Relaxed structures: amorphous In51Zn31Ga9Sn9 oxide

A learned potential made each cell by melting and quenching, and DFT then relaxed it at 0 K.

A cell of the glass, with its volume free (Ga4In22O60Sn4Zn13), relaxed in r2SCAN+rVV10:
103
Lattice="10.906 0 0 0 10.906 0 0 0 10.906" pbc="T T T"
O 9.788 6.622 0.038
Sn 7.836 4.679 0.071
O 4.3 7.221 0.328
Zn 1.926 10.551 0.253
O 0.259 3.986 0.491
O 3.35 4.178 0.477
In 4.62 2.494 0.687
O 6.602 8.677 0.738
Zn 10.051 2.366 0.806
Sn 0.277 7.945 0.8
O 2.806 1.329 0.971
O 9.508 9.077 1.062
O 5.916 1.088 1.336
Zn 5.971 6.9 1.402
O 8.477 3.355 1.558
O 7.519 5.844 1.633
O 1.62 9.103 1.739
O 8.218 0.554 1.832
O 0.197 0.985 1.755
Ga 9.82 10.612 2.03
O 2.173 6.09 2.177
In 3.297 7.866 2.25
In 0.409 5.009 2.317
In 6.379 10.151 2.321
O 5.298 3.493 2.496
O 4.35 9.652 2.46
In 3.704 4.766 2.639
O 10.585 7.096 2.67
In 6.991 2.238 2.822
In 2.007 1.293 2.896
O 1.858 3.406 2.972
O 4.952 6.621 3.054
Zn 8.237 4.94 3.179
O 7.446 8.726 3.427
Ga 9.135 7.926 3.652
O 9.907 9.737 3.664
O 10.106 4.48 3.989
Zn 0.768 8.78 4.017
O 6.842 0.568 4.119
O 3.861 1.133 4.275
O 2.522 8.027 4.342
Zn 3.433 9.913 4.252
O 1.531 10.67 4.259
O 8.167 6.435 4.445
O 7.437 3.548 4.46
In 6.214 7.527 4.558
Zn 1.666 4.052 4.733
O 3.632 4.75 4.811
Zn 8.531 10.706 4.782
Zn 9.375 2.97 5.01
O 5.017 9.142 5.222
Zn 5.5 0.216 5.374
O 9.734 1.201 5.422
In 5.671 4.253 5.415
O 10.224 7.903 5.382
In 2.967 6.557 5.75
In 9.845 5.862 5.841
Ga 3.302 1.8 5.894
O 1.558 2.525 5.967
O 1.127 5.432 5.965
In 0.632 0.442 6.055
O 5.455 6.311 6.098
O 8.043 9.712 6.366
O 4.722 2.763 6.551
O 2.612 0.282 6.776
O 9.835 3.876 6.815
Zn 4.514 8.949 7.079
O 8.274 6.821 7.195
Zn 0.95 3.861 7.255
Sn 9.441 8.512 7.25
O 5.125 10.895 7.269
O 6.957 4.376 7.359
O 3.036 7.739 7.447
O 0.072 9.919 7.514
Ga 8.461 3.351 7.961
Sn 6.438 6.338 7.976
O 10.782 7.109 8.042
In 7.084 10.574 8
O 7.404 1.846 8.201
O 5.861 8.259 8.371
In 5.521 3.184 8.475
In 1.494 8.421 8.627
In 3.401 0.514 8.656
O 4.786 5.249 8.662
O 1.609 4.362 8.95
O 8.68 9.376 8.982
Zn 10.506 10.899 9.348
O 1.392 1.061 9.464
O 3.974 2.279 9.51
O 9.108 4.228 9.475
In 10.839 5.528 9.537
O 3.192 9.65 9.703
O 6.099 10.787 9.823
O 7.159 6.309 9.908
In 3.322 5.771 10.022
O 9.423 1.331 10.173
In 5.079 8.958 10.231
O 0.525 9.384 10.207
O 1.54 6.877 10.29
In 1.849 2.83 10.473
O 6.48 3.244 10.461
In 8.278 8.078 10.559
In 7.452 1.188 10.703

A cell of the glass, with its volume free (Ga3In21O57Sn4Zn13), relaxed in r2SCAN+rVV10:
98
Lattice="10.8624 0 0 0 10.8624 0 0 0 10.8624" pbc="T T T"
O 7.598 0.883 0.008
O 2.397 2.186 0.097
O 3.348 5.162 0.196
O 10.657 4.33 0.263
In 8.524 4.76 0.625
O 3.121 9.55 0.55
Sn 9.501 0.278 0.782
In 10.185 7.939 0.763
O 0.31 9.864 0.762
Zn 6.313 2.03 0.864
O 6.16 9.004 0.88
O 4.655 1.055 1.148
O 10.537 1.853 1.269
In 5.123 4.606 1.288
In 2.272 6.339 1.503
O 4.522 6.681 1.824
O 6.998 3.656 1.876
Ga 1.766 9.729 1.88
Zn 2.967 2.074 1.987
In 4.67 10.11 2.114
O 8.733 10.576 2.491
In 10.831 3.409 2.586
O 9.174 4.891 2.645
O 9.346 7.674 2.599
O 1.549 8.038 2.602
In 7.601 8.813 2.669
O 4.066 3.613 2.789
O 1.102 5.228 2.794
O 2.602 0.146 2.891
O 1.712 2.649 3.465
O 6.26 10.244 3.548
Zn 10.372 6.319 3.594
Ga 4.857 7.137 3.614
O 6.686 7.245 3.746
O 4.018 8.795 3.674
Sn 7.903 3.839 3.89
Zn 7.876 0.626 3.995
Zn 2.441 4.47 4.029
O 9.537 2.623 4.078
O 6.83 2.201 4.295
In 4.911 2.862 4.54
O 3.467 6.268 4.52
Zn 2.175 1.096 4.56
In 2.156 8.093 4.723
O 6.066 4.716 4.885
Zn 4.815 10.056 5.009
O 0.628 6.586 5.152
O 8.803 5.151 5.289
O 4.147 1.087 5.354
O 8.9 0.169 5.541
Zn 10.136 1.611 5.69
In 7.23 6.512 5.655
O 0.72 9.315 5.693
O 3.223 3.761 5.763
O 1.175 1.304 6.198
In 4.378 5.402 6.302
O 3.325 9.222 6.34
O 5.426 7.161 6.404
In 10.596 7.716 6.604
Zn 7.885 9.872 6.559
O 5.961 10.142 6.6
O 8.46 7.953 6.72
Zn 1.778 10.375 6.941
Ga 9.189 4.57 7.04
Zn 2.084 2.747 7.118
O 9.591 2.825 7.223
In 5.133 1.081 7.356
O 7.5 5.343 7.705
In 4.847 8.683 7.71
O 6.563 2.499 7.816
O 10.152 5.91 7.9
O 3.516 1.94 8.336
O 4.614 4.833 8.275
O 8.118 10.575 8.401
In 8.398 1.812 8.63
O 0.001 8.46 8.575
O 1.368 3.813 8.711
In 8.335 7.057 8.713
Zn 10.021 10.073 8.894
O 2.029 10.479 8.871
Sn 6.369 4.19 9.021
O 6.572 8.165 9.121
O 3.758 7.724 9.224
O 5.2 10.597 9.191
In 3.314 3.727 9.584
Zn 0.207 5.516 9.609
O 10.126 0.977 9.65
In 1.92 8.613 9.683
O 8.15 3.571 9.794
Sn 6.961 9.973 10.034
In 3.47 0.553 10.129
In 0.467 2.571 10.246
O 5.272 3.185 10.442
O 9.131 6.524 10.51
O 6.424 5.633 10.643
O 1.06 7.022 10.746
In 5.173 7.327 10.686
O 8.847 9.378 10.67

A cell of the glass, with its volume free (Ga4In22O60Sn4Zn13), relaxed in r2SCAN+rVV10:
103
Lattice="11.0604 0 0 0 11.0604 0 0 0 11.0604" pbc="T T T"
O 9.234 8.883 0.045
O 9.309 1.334 0.099
O 0.979 10.074 0.055
O 6.442 10.739 0.152
O 6 2.278 0.306
Ga 4.308 7.884 0.278
Ga 5.286 3.959 0.356
Zn 7.012 6.471 0.373
O 0.419 6.627 0.465
Zn 2.754 2.159 0.558
Ga 9.887 5.687 0.554
Zn 10.265 10.634 0.629
In 2.218 5.443 0.832
Zn 2.68 10.566 0.784
O 3.574 3.807 0.998
O 4.007 6.434 1.32
In 7.486 1.126 1.358
In 10.467 2.598 1.44
O 6.415 4.952 1.53
O 8.6 6.553 1.634
O 3.913 9.233 1.565
Zn 5.799 9.75 1.644
Ga 8.646 8.489 1.843
O 8.705 10.536 2.019
O 3.141 0.94 2.107
O 0.092 0.713 2.244
O 1.271 3.075 2.42
O 10.152 4.551 2.37
O 6.918 8.499 2.624
O 8.337 2.462 2.786
In 8.071 4.625 2.8
Zn 4.93 5.551 2.763
O 1.645 6.075 2.807
O 6.178 0.275 2.86
O 10.096 8.592 3.011
In 4.727 1.576 3.503
Zn 3.574 9.171 3.5
In 1.661 1.316 3.584
In 10.095 10.574 3.603
O 5.132 3.586 3.699
Sn 0.785 4.527 3.739
In 0.588 7.611 3.798
O 1.787 9.28 4.061
In 6.785 9.738 4.333
Zn 7.883 1.592 4.501
O 5.078 6.162 4.597
O 2.513 4.118 4.748
O 8.28 5.295 4.666
O 3.252 1.13 4.92
O 4.785 9.581 4.859
O 8.547 10.753 5.003
O 0.289 0.468 5.074
O 0.112 5.994 5.072
O 10.978 3.257 5.158
O 6.096 1.093 5.392
Sn 4.427 4.427 5.405
In 6.876 6.31 5.784
O 7.393 8.379 5.831
O 10.912 8.647 5.94
Zn 1.317 9.981 5.876
O 8.649 2.425 6.112
In 9.576 4.534 6.155
O 6.191 4.208 6.432
In 4.367 11.021 6.354
Sn 10.577 1.682 6.548
Zn 1.794 3.82 6.517
In 9.14 9.506 6.744
In 6.532 2.241 7.039
In 0.752 6.952 6.964
O 3.548 4.317 7.197
O 1.35 2.13 7.324
O 2.746 7.236 7.313
O 8.471 5.799 7.351
O 2.43 10.41 7.372
O 0.401 4.929 7.512
Zn 6.262 8.436 7.537
O 9.958 0.162 7.71
O 5.729 6.574 7.703
O 4.571 1.507 7.9
O 5.027 9.757 7.996
O 10.095 2.915 8.245
Zn 3.353 8.837 8.213
O 8.126 8.544 8.321
In 6.96 4.99 8.642
In 3.768 5.851 8.583
O 10.894 7.741 8.642
O 7.299 0.231 8.739
In 2.488 1.054 8.665
Zn 9.175 6.962 8.838
O 7.192 2.926 8.864
In 8.837 1.563 9.144
Sn 0.593 3.806 9.245
In 5.529 0.934 9.739
O 2.12 5.059 9.78
O 5.29 5.069 9.934
O 3.027 7.937 10.002
In 7.541 9.497 10.018
O 1.419 2.199 10.15
O 8.42 5.793 10.177
In 0.846 8.221 10.326
O 3.554 0.557 10.391
O 6.077 8.015 10.798
O 10.538 4.055 10.904

A cell of the glass, with its volume free (Ga4In22O59Sn3Zn14), relaxed in r2SCAN+rVV10:
102
Lattice="10.8556 0 0 0 10.8556 0 0 0 10.8556" pbc="T T T"
In 10.784 0.714 0.068
Zn 8.669 6.548 0.1
Zn 4.267 4.141 0.227
O 9.745 8.294 0.359
Sn 7.948 9.457 0.534
O 6.203 10.468 0.505
O 10.397 5.567 0.622
O 4.309 8.153 0.6
O 2.4 4.838 0.723
O 1.596 7.537 0.686
Zn 6.62 1.943 0.927
O 10.465 2.535 1.056
O 3.026 10.372 1.095
O 4.942 5.54 1.398
O 7.226 6.76 1.461
O 2.397 2.087 1.746
Ga 0.215 8.436 1.691
Zn 1.204 3.619 1.76
O 8.203 4.369 1.816
In 3.219 6.635 1.821
Sn 4.861 9.814 1.85
O 0.092 10.318 1.956
O 7.996 1.382 2.358
Ga 6.443 4.94 2.414
Zn 1.724 0.304 2.523
O 5.664 3.171 2.524
O 8.153 9.266 2.477
Zn 9.728 5.805 2.567
In 9.362 2.958 2.937
O 5.021 0.547 3.022
O 0.065 7.366 3.127
O 0.128 4.374 3.208
Zn 7.261 7.699 3.248
O 5.353 8.428 3.19
In 3.746 2.242 3.372
In 9.053 10.767 3.592
O 2.901 6.659 3.809
In 6.558 1.899 3.97
O 8.538 6.447 4.052
O 5.869 5.545 4.164
O 2.291 0.814 4.25
O 10.232 1.544 4.352
O 2.545 3.716 4.447
Zn 1.424 5.379 4.38
O 8.007 3.414 4.566
In 4.699 7.248 4.813
O 7.568 0.536 5.134
In 10.095 7.522 5.112
O 9.476 9.459 5.124
Zn 1.177 2.242 5.204
O 4.895 2.398 5.225
In 7.458 5.28 5.579
Zn 2.495 10.323 5.647
In 4.028 4.244 5.839
O 6.346 8.112 5.829
Zn 6.383 10.056 5.762
O 0.54 6.107 6.029
In 9.082 2.35 6.09
O 1.196 8.882 6.062
O 4.376 10.383 6.284
O 3.606 6.375 6.438
O 0.154 3.308 6.522
O 8.72 6.65 6.742
In 10.474 10.323 6.712
O 1.375 0.688 6.87
O 5.721 4.934 6.991
O 8.357 4.008 7.149
In 4.488 1.528 7.199
In 1.842 7.299 7.305
O 3.19 3.143 7.467
O 9.416 1.033 7.623
In 10.077 5.156 7.566
O 6.375 2.038 7.805
In 7.53 8.032 7.765
O 6.703 10.008 7.892
O 9.423 9.068 8.036
Zn 1.315 2.803 8.071
Ga 4.474 5.927 8.147
In 4.704 9.418 8.194
O 2.742 8.818 8.545
Zn 1.94 10.768 8.542
O 5.438 7.489 8.568
In 6.824 3.907 8.665
In 7.72 0.782 8.779
O 3.89 0.373 8.949
O 2.707 6.003 8.897
O 0.221 6.975 8.861
O 0.24 4.204 9.212
O 8.319 5.296 9.505
Ga 10.402 8.608 9.467
O 5.298 5.06 9.641
O 1.458 1.604 9.727
O 7.499 8.082 9.996
O 0.8 9.869 9.958
O 7.749 2.524 10.152
Sn 1.173 5.755 10.222
O 8.906 10.845 10.374
Zn 2.624 8.891 10.515
In 9.32 3.829 10.675
In 5.832 6.87 10.69
In 3.285 1.337 10.755
O 4.97 2.423 10.807

A cell of the glass, with its volume free (Ga4In22O60Sn4Zn13), relaxed in r2SCAN+rVV10:
103
Lattice="10.8889 0 0 0 10.8889 0 0 0 10.8889" pbc="T T T"
Sn 5.046 9.598 0.007
O 7.633 4.972 0.089
Ga 3.13 7.313 0.273
In 1.092 3.158 0.394
O 9.444 7.486 0.392
In 6.082 6.268 0.623
O 6.532 8.363 0.84
O 8.761 10.591 0.869
In 8.8 3.442 1.012
O 4.118 6.1 1.244
O 5.18 0.366 1.314
O 0.874 10.156 1.273
O 10.348 2.078 1.376
O 3.663 8.841 1.412
In 2.839 0.088 1.456
Zn 5.154 2.561 1.482
Zn 7.234 0.527 1.633
O 2.54 2.096 1.692
In 0.075 8.073 1.666
O 1.252 4.692 1.85
O 7.116 2.426 2.047
In 10.485 0.422 2.585
In 2.975 5.399 2.796
O 6.516 6.206 2.751
O 4.34 3.629 2.868
O 1.884 7.427 2.899
Zn 6.453 8.349 2.868
O 8.942 4.29 2.966
O 10.288 6.689 3.235
O 6.965 10.279 3.215
Ga 3.186 8.624 3.432
O 10.219 9.382 3.402
O 3.152 10.514 3.424
Ga 2.715 2.484 3.539
In 0.085 4.625 3.577
In 8.348 6.225 3.722
Zn 5.557 4.796 3.839
Zn 8.003 2.748 3.891
In 5.152 0.008 4.018
O 1.048 1.359 4.008
O 4.911 8.662 4.079
O 9.074 1.073 4.201
O 2.054 4.035 4.328
O 4.105 5.979 4.626
In 0.43 7.95 4.692
O 7.547 8 4.674
In 8.428 9.985 4.735
O 3.847 1.629 4.806
O 6.712 3.79 5.047
Zn 2.199 0.151 5.137
O 2.232 8.945 5.21
Zn 10.555 1.822 5.338
O 10.112 3.673 5.293
Zn 5.373 7.364 5.446
O 0.79 6.07 5.54
O 6.206 0.592 5.731
O 8.756 5.902 5.828
In 2.707 5.126 6.057
O 9.979 8.802 6.072
In 5.159 2.393 6.334
Ga 7.326 4.72 6.621
Sn 10.406 5.036 6.756
O 6.348 6.328 6.8
O 1.489 0.493 6.889
In 8.207 7.714 6.88
Zn 3.069 8.673 6.948
O 7.871 9.827 6.943
O 5.018 8.749 7.088
O 9.996 1.465 7.226
O 3.992 3.901 7.161
In 10.587 10.256 7.396
O 1.164 4.14 7.452
O 2.952 6.703 7.479
Sn 6.051 10.434 7.521
O 6.776 3.116 7.584
O 4.729 0.981 7.928
O 8.82 4.501 7.978
In 1.129 2.172 8.075
Zn 8.678 2.465 8.098
O 10.537 6.553 8.225
O 1.505 8.98 8.168
Zn 5.56 7.152 8.465
Sn 1.47 7.039 8.806
O 7.795 7.413 8.951
In 3.686 4.48 9.169
O 9.946 9.914 9.335
O 5.498 5.465 9.519
O 6.467 10.1 9.523
Zn 3.922 1.491 9.597
O 2.457 2.856 9.603
In 6.654 3.635 9.617
O 0.543 1.207 9.857
In 9.251 5.916 9.852
O 4.382 7.976 9.868
O 8.206 2.231 9.997
In 1.156 10.054 10.022
O 2.377 5.788 10.07
O 3.279 10.673 10.274
In 8.28 9.01 10.365
Zn 9.604 0.899 10.46
O 4.946 2.912 10.477
O 10.301 4.259 10.568
O 1.386 7.987 10.703
